Relaxed crystal structures

MgZnAl4S8 (F-43m), relaxed in r2SCAN:
{"group": "F-43m", "cell": {"a": 10.096}, "sites": [["Zn", "4a", 0, 0, 0], ["Mg", "4c", 0.25, 0.25, 0.25], ["Al", "16e", 0.6245, 0.6245, 0.6245], ["S", "16e", 0.3866, 0.3866, 0.3866], ["S", "16e", 0.8653, 0.8653, 0.8653]]}

Zn3AlPS3 (Amm2), relaxed in r2SCAN:
{"group": "Amm2", "cell": {"a": 3.83, "b": 7.658, "c": 10.786}, "sites": [["Al", "2a", 0, 0, 0], ["Zn", "2a", 0, 0, 0.5006], ["Zn", "4e", 0.5, 0.2463, 0.244], ["P", "2b", 0.5, 0, 0.1212], ["S", "2b", 0.5, 0, 0.6237], ["S", "4d", 0, 0.2553, 0.3751]]}

Zn3AlPS3 (R3m), relaxed in r2SCAN:
{"group": "R3m", "cell": {"a": 7.656, "c": 9.358}, "sites": [["Al", "3a", 0, 0, 0.002], ["Zn", "9b", 0.4955, 0.5045, -0.0045], ["P", "3a", 0, 0, 0.2469], ["S", "9b", 0.5036, 0.4964, 0.2493]]}

MgAlPS (R3m), relaxed in r2SCAN:
{"group": "R3m", "cell": {"a": 3.911, "c": 19.478}, "sites": [["Al", "3a", 0, 0, 0], ["S", "3a", 0, 0, 0.1191], ["Mg", "3a", 0, 0, 0.5001], ["P", "3a", 0, 0, 0.6294]]}

LiAl2PS2 (I-4m2), relaxed in r2SCAN:
{"group": "I-4m2", "cell": {"a": 3.777, "c": 16.77}, "sites": [["Li", "2a", 0, 0, 0], ["Al", "4e", 0, 0, 0.3328], ["P", "2d", 0, 0.5, 0.75], ["S", "4f", 0, 0.5, 0.0898]]}

LiAlS2 (P-4m2), relaxed in r2SCAN:
{"group": "P-4m2", "cell": {"a": 3.689, "c": 5.729}, "sites": [["Li", "1a", 0, 0, 0], ["Al", "1c", 0.5, 0.5, 0.5], ["S", "2g", 0, 0.5, 0.269]]}

LiAl2AsS2 (I-4m2), relaxed in r2SCAN:
{"group": "I-4m2", "cell": {"a": 3.839, "c": 16.865}, "sites": [["Li", "2a", 0, 0, 0], ["Al", "4e", 0, 0, 0.3365], ["As", "2d", 0, 0.5, 0.75], ["S", "4f", 0, 0.5, 0.0878]]}

LiAl2PS2 (Cmc21), relaxed in r2SCAN:
{"group": "Cmc2_1", "cell": {"a": 3.77, "b": 20.35, "c": 6.279}, "sites": [["Li", "4a", 0, 0.0563, 0], ["Al", "4a", 0, 0.6142, 0.5008], ["Al", "4a", 0, 0.7214, -0.0234], ["P", "4a", 0, 0.7208, 0.3546], ["S", "4a", 0, 0.06, 0.3901], ["S", "4a", 0, 0.6164, 0.8605]]}

LiAl2PS2 (Pnnm), relaxed in r2SCAN:
{"group": "Pnnm", "cell": {"a": 20.507, "b": 6.275, "c": 3.778}, "sites": [["Li", "4g", 0.0581, 0.8195, 0], ["Al", "4g", 0.3848, 0.8247, 0], ["Al", "4g", 0.2784, 0.3014, 0], ["P", "4g", 0.2788, 0.6796, 0], ["S", "4g", 0.062, 0.215, 0], ["S", "4g", 0.3826, 0.1846, 0]]}
